Relaxed structures: F-43m AgI(110) on Pn-3m SiC2N4(110)

2 cells of AgI(110) on 1 of SiC2N4(110), with [001] along [001]; the film is strained by +1.9% and +1.9% in the plane and −2.6% along its normal. The learned potential PET-MAD placed the film on the substrate, for up to three pairs of terminations. DFT then relaxed up to 6 Å on each side of the interface, with the rest of the substrate held and the rest of the film rigid, and the same atoms of each slab alone.

The interface (16 Ag, 16 C, 16 I, 32 N and 8 Si atoms), relaxed in r2SCAN+rVV10:
88
Lattice="6.6394 0 0 0 9.3895 0 0 0 50.4" pbc="T T F"
N 1.834 4.974 7.554
C 1.459 5.056 8.671
N 1.134 5.14 9.896
N 4.663 1.501 10.777
C 5.068 2.673 10.893
N 5.458 6.465 10.916
N 5.552 3.739 10.964
Si 6.593 5.148 11
C 4.733 7.362 11.13
N 3.877 8.237 11.375
Si 3.689 0.442 11.529
N 2.428 1.003 12.43
N 0.524 5.235 12.59
C 1.696 0.453 13.254
C 1.457 4.982 13.316
N 0.966 0 14.061
N 2.354 4.695 14.061
Si 0 0 15.427
N 5.674 1.366 15.427
C 4.98 2.347 15.427
N 4.286 3.329 15.427
Si 3.32 4.695 15.427
N 4.286 6.061 15.427
C 4.98 7.042 15.427
N 5.674 8.024 15.427
N 0.966 0 16.793
N 2.354 4.695 16.793
C 1.66 0 17.775
C 1.66 4.695 17.775
N 2.354 0 18.756
N 0.966 4.695 18.756
Si 3.32 0 20.122
N 4.286 1.366 20.122
C 4.98 2.347 20.122
N 5.674 3.329 20.122
Si 0 4.695 20.122
N 5.674 6.061 20.122
C 4.98 7.042 20.122
N 4.286 8.024 20.122
N 2.329 0.028 21.472
N 0.957 4.721 21.509
C 1.534 4.539 22.542
C 1.7 9.207 22.472
N 4.339 2.868 23.047
C 4.757 1.742 23.208
N 5.154 0.604 23.265
N 4.608 5.555 23.512
N 1.105 9.008 23.504
N 2.094 4.38 23.614
Si 3.746 4.172 23.944
C 5.092 6.568 23.974
Si 6.234 9.117 24.268
N 5.596 7.557 24.426
N 6.344 0.437 25.774
I 4.188 3.722 26.317
C 0.516 1.16 26.361
I 2.261 7.52 26.938
N 1.276 1.85 26.986
Ag 3.189 0.869 27.628
Ag 4.21 6.471 28.41
Ag 1.013 2.496 29.038
Ag 0.39 7.545 29.039
I 5.377 0.45 29.256
I 5.985 4.944 29.681
Ag 3.732 0.527 31.5
I 2.147 2.875 31.498
Ag 3.732 5.221 31.5
I 2.147 7.569 31.498
I 5.467 0.527 33.741
Ag 0.413 2.874 33.743
I 5.467 5.222 33.741
Ag 0.413 7.569 33.743
Ag 3.732 0.527 35.987
I 2.147 2.875 35.985
Ag 3.732 5.221 35.987
I 2.147 7.569 35.985
I 5.467 0.527 38.228
Ag 0.413 2.874 38.23
I 5.467 5.222 38.228
Ag 0.413 7.569 38.23
I 2.25 2.876 40.408
I 2.25 7.571 40.408
Ag 3.871 0.521 40.612
Ag 3.871 5.216 40.612
Ag 6.319 2.937 41.573
Ag 6.319 7.632 41.573
I 5.518 0.586 42.851
I 5.518 5.28 42.851

The strained slab of F-43m AgI(110) alone (16 Ag and 16 I atoms), relaxed in r2SCAN+rVV10:
32
Lattice="6.6394 0 0 0 9.3895 0 0 0 30.24" pbc="T T F"
I 2.256 3.28 7.194
I 2.256 7.974 7.191
Ag 3.044 0.97 8.512
Ag 3.045 5.663 8.511
Ag 0.581 2.555 9.285
Ag 0.581 7.249 9.284
I 5.598 0.312 9.541
I 5.598 5.007 9.541
Ag 3.737 0.499 11.697
I 2.153 2.847 11.695
Ag 3.737 5.194 11.697
I 2.153 7.542 11.695
I 5.472 0.499 13.939
Ag 0.418 2.846 13.941
I 5.472 5.194 13.939
Ag 0.418 7.541 13.941
Ag 3.737 0.499 16.184
I 2.153 2.847 16.182
Ag 3.737 5.194 16.184
I 2.153 7.542 16.182
I 5.472 0.499 18.426
Ag 0.418 2.846 18.428
I 5.472 5.194 18.426
Ag 0.418 7.541 18.428
I 2.255 2.848 20.605
I 2.255 7.543 20.605
Ag 3.877 0.493 20.809
Ag 3.877 5.188 20.809
Ag 6.324 2.909 21.771
Ag 6.324 7.604 21.771
I 5.523 0.558 23.049
I 5.523 5.253 23.049
